Relaxed structures from a DFT study of an N dangling bond (backed by three Ga) near the interface of SiO2 on GaN(1-100)

They can include metastable forms and reference structures, such as a clean host or a free molecule. Learned potentials proposed many of the starting structures, and made any amorphous part.

A periodic cell (Ga80H3N80O70Si35, charge -1), relaxed in HSE06:
268
Lattice="12.7344 0 0 0 10.3688 0 -0.7418 0.9081 25.2844" pbc="T T T"
N 10.885 4.696 0.424
Ga 10.917 2.726 0.602
N 4.58 4.822 0.644
Ga 1.394 8.006 0.599
N 1.459 10.013 0.607
Ga 1.407 2.876 0.683
N 7.715 4.603 0.709
Ga 10.939 7.922 0.668
Ga 7.736 8.004 0.71
N 10.848 9.879 0.652
Ga 4.58 2.869 0.81
N 1.396 4.729 0.756
Ga 4.541 8.035 0.812
N 4.623 9.992 0.839
Ga 7.731 2.689 0.945
N 7.697 9.976 0.915
Ga 12.553 5.397 1.444
Ga 12.529 0.234 1.495
Ga 9.351 5.351 1.55
N 12.503 2.168 1.579
Ga 2.902 5.442 1.567
N 9.341 7.303 1.638
N 12.547 7.37 1.595
Ga 9.349 0.207 1.725
Ga 2.977 0.272 1.691
N 9.401 2.15 1.73
N 2.99 2.206 1.692
Ga 6.16 5.411 1.658
N 2.922 7.407 1.678
N 6.159 7.357 1.696
Ga 6.142 0.259 1.84
N 6.115 2.196 1.839
Ga 12.513 2.829 3.4
N 9.344 4.768 3.43
N 12.483 4.783 3.392
Ga 12.533 7.992 3.42
N 12.527 9.96 3.383
Ga 9.374 2.815 3.521
Ga 2.965 2.857 3.491
N 2.991 4.805 3.472
N 6.156 4.793 3.506
Ga 2.939 8.007 3.495
Ga 6.156 7.99 3.525
Ga 9.351 7.964 3.468
N 9.351 9.923 3.531
N 2.965 9.968 3.507
Ga 6.146 2.844 3.608
N 6.149 9.941 3.618
Ga 1.351 5.409 4.327
Ga 1.352 0.244 4.364
Ga 10.967 0.219 4.375
N 1.356 2.198 4.381
N 10.961 2.173 4.416
Ga 4.547 5.435 4.406
Ga 7.769 5.415 4.39
Ga 10.944 5.413 4.353
N 1.355 7.368 4.418
N 4.542 7.383 4.434
N 7.762 7.361 4.428
N 10.953 7.366 4.398
Ga 4.534 0.241 4.453
Ga 7.77 0.222 4.451
N 4.538 2.193 4.465
N 7.775 2.181 4.454
Ga 1.362 2.833 6.207
Ga 10.941 2.826 6.23
N 1.363 4.787 6.205
N 7.761 4.782 6.242
N 10.93 4.782 6.218
Ga 1.37 8.01 6.241
Ga 10.955 8.005 6.229
N 1.367 9.968 6.217
N 10.949 9.959 6.228
Ga 4.551 2.839 6.269
Ga 7.766 2.828 6.269
N 4.564 4.792 6.257
Ga 4.545 8.014 6.263
Ga 7.758 8.006 6.256
N 4.545 9.964 6.279
N 7.759 9.958 6.281
N 2.949 2.192 7.149
Ga 2.949 5.427 7.133
Ga 12.518 5.422 7.142
N 6.162 2.193 7.17
N 9.356 2.19 7.187
N 12.519 2.188 7.158
Ga 6.166 5.424 7.153
Ga 9.355 5.418 7.156
N -0.2 7.376 7.207
N 2.951 7.381 7.205
N 6.148 7.376 7.173
N 9.364 7.371 7.162
Ga -0.206 10.602 7.15
Ga 2.945 10.606 7.155
Ga 6.149 10.605 7.157
Ga 9.364 10.602 7.153
Ga -0.224 2.835 8.974
Ga 2.958 2.836 8.962
Ga 6.165 2.84 8.989
Ga 9.343 2.833 9.017
N -0.221 4.792 8.996
N 2.954 4.794 8.977
N 6.172 4.793 9.001
N 9.351 4.783 9.006
Ga -0.181 8.014 9.049
Ga 6.143 8.015 9.002
Ga 9.37 8.015 8.983
N -0.206 9.964 8.992
N 2.955 9.969 8.993
N 6.145 9.965 8.987
N 9.353 9.971 8.992
Ga 2.955 8.023 9.051
N 1.368 2.178 9.862
N 4.565 2.186 9.867
N 10.934 2.2 9.941
Ga 4.557 5.439 9.872
Ga 7.768 5.406 9.936
Ga 10.93 5.412 9.947
Ga 1.369 5.453 9.904
N 7.764 7.359 9.863
Ga 1.378 10.581 9.929
Ga 4.549 10.593 9.902
Ga 7.737 10.624 9.869
Ga 10.946 10.609 9.903
N 7.74 2.211 9.954
N 4.549 7.39 9.981
N 10.953 7.367 9.952
N 1.399 7.399 10.08
Ga 1.375 2.872 11.633
Ga 7.773 8.037 11.642
Ga 4.552 2.847 11.661
N 1.36 4.835 11.718
N 4.561 4.804 11.679
N 4.532 9.96 11.726
N 7.721 9.981 11.672
N 10.948 9.955 11.723
Ga 7.714 2.835 11.81
Ga 10.941 2.85 11.772
N 7.788 4.778 11.803
N 10.906 4.798 11.806
Ga 4.575 8.025 11.838
Ga 10.957 8.007 11.768
N 1.384 9.933 11.757
Ga 1.409 8.013 12.005
N 2.949 2.229 12.516
N -0.164 2.149 12.613
N 9.338 2.148 12.639
Ga 6.146 5.377 12.649
N 6.25 7.335 12.608
N 9.32 7.425 12.648
Ga 9.325 10.584 12.586
N 6.091 2.142 12.724
Ga -0.214 5.37 12.747
Ga 2.984 5.411 12.651
Ga -0.203 10.547 12.687
Ga 6.133 10.547 12.66
Ga 2.96 10.616 12.711
Ga 9.344 5.443 12.811
N -0.243 7.326 12.905
N 3.103 7.37 13.1
H 9.368 2.418 13.622
Si 0.039 2.764 14.241
Si 2.893 2.862 14.156
O -0.182 4.343 14.249
O 2.884 4.445 14.151
O 5.982 4.408 14.179
Si 9.217 8.185 14.25
O 6.097 9.538 14.183
O 9.16 9.778 14.183
H 2.883 10.286 14.194
Si 5.752 2.839 14.326
Si 6.374 7.969 14.25
O -0.229 9.618 14.262
Si 12.148 8.081 14.507
O 9.472 5.054 14.593
O 1.508 2.302 14.778
O 4.269 2.353 14.814
O 5.213 7.083 14.941
Si 3.636 7.485 14.875
O 7.83 7.608 14.886
O 10.604 7.764 14.934
O 11.654 1.937 15.056
O 6.658 2.164 15.444
O 3.689 8.917 15.674
O 2.849 6.453 15.828
O 0.159 7.392 15.753
Si 9.365 4.727 16.162
O 7.904 4.149 16.496
Si 11.37 2.308 16.598
O 10.393 3.56 16.596
Si 7.265 2.725 16.825
O 8.242 1.507 17.148
O 0.035 2.717 17.273
O 9.605 5.885 17.259
Si 3.9 9.161 17.28
O 10.767 1.048 17.399
Si 0.098 7.591 17.372
Si 2.788 6.415 17.459
O 0.401 9.165 17.58
O 2.795 10.289 17.642
O 1.249 6.591 17.918
O 3.64 7.701 17.947
O 5.287 9.63 17.993
O 6.299 2.995 18.072
O 3.413 5.091 18.129
Si 9.36 1.106 18.198
O 11.485 7.289 18.182
Si 1.447 9.98 18.486
Si 10.116 6.557 18.631
Si 0.442 2.499 18.82
O 9.024 10.058 18.807
O 0.823 0.959 19.069
O 1.662 3.451 19.113
O 8.946 7.547 19.126
O 9.428 2.275 19.313
Si 3.107 4.047 19.34
O 4.169 2.847 19.406
Si 5.751 2.587 19.527
Si 5.632 9.869 19.588
O 1.861 8.985 19.66
O 6.053 1.039 19.808
O 11.965 2.939 19.766
Si 8.557 8.928 19.842
O 10.43 5.631 19.94
O 6.941 9.004 20.036
Si 10.599 2.416 20.428
O 4.312 9.604 20.503
O 6.415 3.421 20.746
O 3.106 4.737 20.784
Si 2.928 8.805 20.843
O 10.868 0.931 20.951
O 3.36 7.278 20.954
O 8.166 5.343 21.154
O 5.481 5.808 21.219
O 9.424 9.117 21.208
Si 9.766 5.105 21.336
O 10.096 3.522 21.477
Si 3.888 5.904 21.544
Si 6.7 4.792 21.555
O 12.066 9.032 21.753
Si 10.712 9.932 21.795
O 2.06 9.217 22.12
O 10.343 5.778 22.713
Si 0.582 9.346 22.78
O 3.498 5.775 23.11
O 0.316 10.931 23.096
O 6.713 4.675 23.171
O 10.523 10.436 23.306
O 8.206 11.027 23.837
O 2.624 0.886 23.868
O 5.425 11.059 23.9
O 8.271 6.594 23.953
Si 9.88 6.459 24.125
O 5.624 6.798 24.138
O 0.545 8.498 24.13
Si 9.737 1.027 24.301
Si 1.09 1.298 24.284
Si 6.901 5.848 24.267
O 10.067 2.591 24.375
O 0.79 2.849 24.4
Si 4.029 6.599 24.387
O 10.419 7.928 24.377
Si 4.027 1.287 24.52
O 3.488 8.087 24.522
H 7.033 8.715 24.48
Si 6.856 1.156 24.558
O 4.091 2.878 24.56
O 6.952 2.728 24.668

A periodic cell (Ga80H3N80O70Si35, charge +1), relaxed in HSE06:
268
Lattice="12.7344 0 0 0 10.3688 0 -0.7418 0.9081 25.2844" pbc="T T T"
N 10.894 4.697 0.424
Ga 10.9 2.722 0.593
N 4.571 4.834 0.638
Ga 10.927 7.934 0.649
Ga 1.393 8.031 0.599
N 1.463 10.029 0.611
Ga 1.404 2.78 0.691
N 7.713 4.606 0.704
Ga 7.736 8.019 0.709
N 10.852 9.885 0.65
Ga 4.597 2.877 0.804
Ga 4.553 8.054 0.803
N 4.623 10.007 0.836
Ga 7.731 2.694 0.939
N 1.389 4.689 0.888
N 7.696 9.985 0.911
Ga 12.517 0.224 1.495
Ga 9.334 5.359 1.541
Ga 12.465 5.433 1.458
N 12.505 2.177 1.583
Ga 6.173 5.423 1.649
Ga 2.98 5.488 1.597
N 9.343 7.309 1.629
N 12.546 7.378 1.595
Ga 9.348 0.211 1.722
Ga 2.987 0.268 1.693
N 2.99 2.223 1.697
N 9.403 2.155 1.728
N 2.921 7.424 1.682
N 6.16 7.368 1.691
Ga 6.147 0.268 1.839
N 6.114 2.205 1.838
Ga 12.512 2.817 3.416
N 9.347 4.776 3.421
N 12.505 4.781 3.376
Ga 12.531 8.005 3.429
N 12.527 9.972 3.38
Ga 9.37 2.822 3.52
Ga 2.967 2.851 3.509
N 2.977 4.808 3.464
N 6.155 4.803 3.497
Ga 2.942 8.025 3.509
Ga 6.16 8.003 3.527
Ga 9.349 7.975 3.467
N 9.351 9.931 3.526
N 2.966 9.983 3.507
Ga 6.152 2.854 3.609
N 6.149 9.951 3.614
Ga 1.353 5.431 4.349
Ga 1.352 0.248 4.374
Ga 10.961 0.222 4.382
N 1.357 2.206 4.383
N 7.776 2.189 4.449
N 10.961 2.181 4.412
Ga 7.769 5.424 4.391
Ga 10.929 5.428 4.352
Ga 4.564 5.451 4.409
N 1.355 7.381 4.418
N 4.543 7.391 4.43
N 7.763 7.368 4.422
N 10.954 7.373 4.391
Ga 4.542 0.248 4.46
Ga 7.771 0.23 4.454
N 4.539 2.204 4.462
Ga 1.363 2.836 6.223
Ga 10.942 2.83 6.238
N 1.365 4.793 6.199
N 4.559 4.797 6.244
N 7.763 4.788 6.233
N 10.94 4.787 6.201
Ga 10.955 8.012 6.238
N 1.368 9.976 6.217
N 10.952 9.965 6.225
Ga 4.553 2.844 6.279
Ga 7.768 2.834 6.273
Ga 1.37 8.02 6.255
Ga 4.548 8.022 6.273
Ga 7.76 8.013 6.26
N 4.546 9.971 6.278
N 7.76 9.964 6.277
N 2.95 2.198 7.148
Ga 2.953 5.437 7.142
N 6.163 2.198 7.164
N 9.358 2.195 7.181
N 12.52 2.193 7.156
Ga 6.17 5.431 7.155
Ga 9.354 5.424 7.157
Ga 12.517 5.43 7.151
N -0.2 7.381 7.203
N 2.953 7.388 7.202
N 6.15 7.38 7.167
N 9.366 7.375 7.156
Ga -0.207 10.607 7.16
Ga 2.948 10.612 7.164
Ga 6.153 10.61 7.163
Ga 9.364 10.606 7.159
Ga -0.224 2.836 8.984
Ga 2.961 2.839 8.973
Ga 6.168 2.842 8.996
Ga 9.345 2.834 9.023
N -0.22 4.793 8.989
N 2.955 4.796 8.971
N 6.171 4.794 8.991
N 9.355 4.785 8.995
Ga 6.145 8.016 9.009
Ga 9.372 8.016 8.991
N -0.203 9.965 8.992
N 2.956 9.971 8.993
N 6.146 9.966 8.984
N 9.355 9.972 8.988
Ga -0.18 8.016 9.06
Ga 2.956 8.025 9.062
N 1.369 2.178 9.86
N 4.566 2.186 9.864
N 7.742 2.212 9.949
N 10.935 2.2 9.939
Ga 4.559 5.441 9.877
Ga 7.771 5.406 9.939
Ga 1.37 5.456 9.91
N 7.766 7.359 9.859
Ga 1.378 10.584 9.935
Ga 4.553 10.596 9.904
Ga 7.741 10.624 9.874
Ga 10.946 10.609 9.912
Ga 10.93 5.413 9.954
N 4.551 7.391 9.977
N 10.954 7.367 9.95
N 1.4 7.4 10.078
Ga 1.372 2.871 11.64
Ga 7.774 8.032 11.647
Ga 4.558 2.846 11.668
N 1.362 4.831 11.714
N 4.561 4.801 11.675
N 4.535 9.955 11.724
N 7.723 9.977 11.668
N 10.949 9.951 11.722
Ga 7.715 2.833 11.816
Ga 10.941 2.848 11.78
N 7.788 4.775 11.794
N 10.908 4.795 11.801
Ga 4.577 8.018 11.848
Ga 10.958 8.002 11.777
N 1.387 9.929 11.761
Ga 1.412 8.007 12.021
N 2.95 2.221 12.512
N -0.165 2.144 12.61
N 9.338 2.144 12.637
N 6.25 7.33 12.606
N 9.321 7.421 12.645
Ga 9.327 10.58 12.591
N 6.093 2.137 12.72
Ga 2.985 5.408 12.655
Ga 6.148 5.374 12.653
Ga -0.207 10.546 12.694
Ga 6.142 10.545 12.665
Ga 2.965 10.62 12.692
Ga -0.214 5.367 12.753
Ga 9.344 5.441 12.815
N -0.242 7.321 12.905
N 3.101 7.366 13.095
H 9.368 2.413 13.621
O 2.882 4.437 14.148
Si 0.038 2.755 14.245
Si 2.892 2.855 14.16
O -0.175 4.335 14.245
O 5.978 4.399 14.173
O 6.092 9.531 14.178
O 9.154 9.772 14.182
H 2.906 10.257 14.186
Si 5.753 2.831 14.331
Si 6.372 7.963 14.254
Si 9.216 8.18 14.253
O -0.217 9.61 14.26
Si 12.151 8.076 14.515
O 9.471 5.046 14.587
O 1.509 2.283 14.77
O 4.269 2.337 14.806
O 5.207 7.078 14.936
Si 3.631 7.481 14.881
O 7.828 7.599 14.883
O 10.605 7.76 14.93
O 11.65 1.929 15.051
O 6.657 2.152 15.444
O 3.683 8.923 15.663
O 2.844 6.449 15.83
O 0.159 7.387 15.758
Si 9.359 4.72 16.159
O 7.897 4.141 16.485
Si 11.367 2.305 16.596
O 10.386 3.552 16.589
Si 7.269 2.714 16.826
O 8.249 1.495 17.141
O 0.034 2.726 17.26
O 9.6 5.88 17.252
Si 3.891 9.17 17.277
O 10.775 1.044 17.402
Si 0.093 7.589 17.379
Si 2.782 6.417 17.463
O 0.392 9.164 17.582
O 2.783 10.294 17.631
O 1.245 6.591 17.925
O 3.631 7.71 17.94
O 5.275 9.638 17.997
O 6.311 2.981 18.078
O 3.415 5.099 18.14
Si 9.363 1.087 18.192
O 11.478 7.285 18.185
Si 1.436 9.991 18.477
Si 10.112 6.547 18.625
Si 0.436 2.509 18.808
O 9.034 10.032 18.792
O 0.816 0.97 19.06
O 1.649 3.468 19.119
O 8.939 7.524 19.14
O 9.419 2.24 19.326
Si 3.105 4.037 19.333
O 4.158 2.828 19.378
Si 5.739 2.576 19.522
Si 5.627 9.864 19.591
O 1.847 9.01 19.668
O 6.041 1.034 19.83
O 11.953 2.94 19.754
Si 8.552 8.916 19.832
O 10.429 5.613 19.933
O 6.938 9 20.034
Si 10.601 2.401 20.423
O 4.313 9.581 20.517
O 6.383 3.427 20.748
O 3.133 4.7 20.795
Si 2.921 8.793 20.832
O 3.323 7.256 20.93
O 10.895 0.925 20.97
O 8.165 5.332 21.164
O 5.485 5.836 21.23
O 9.418 9.115 21.206
Si 9.764 5.084 21.319
O 10.096 3.505 21.48
Si 6.691 4.796 21.542
Si 3.886 5.9 21.523
O 12.056 8.998 21.773
Si 10.709 9.918 21.786
O 2.059 9.177 22.135
O 10.338 5.762 22.711
Si 0.581 9.303 22.778
O 3.502 5.788 23.105
O 0.31 10.889 23.117
O 6.703 4.691 23.171
O 10.521 10.413 23.311
O 8.21 11.035 23.84
O 2.628 0.884 23.862
O 5.427 11.064 23.901
O 8.274 6.616 23.976
Si 9.882 6.462 24.101
O 5.63 6.827 24.162
O 0.55 8.46 24.15
Si 9.745 1.027 24.285
Si 1.097 1.279 24.267
Si 6.9 5.859 24.255
O 10.091 2.588 24.375
O 0.793 2.844 24.387
Si 4.034 6.619 24.366
O 10.452 7.913 24.386
Si 6.859 1.167 24.548
Si 4.031 1.296 24.507
O 3.469 8.093 24.533
H 7.05 8.73 24.474
O 4.076 2.888 24.555
O 6.95 2.738 24.664
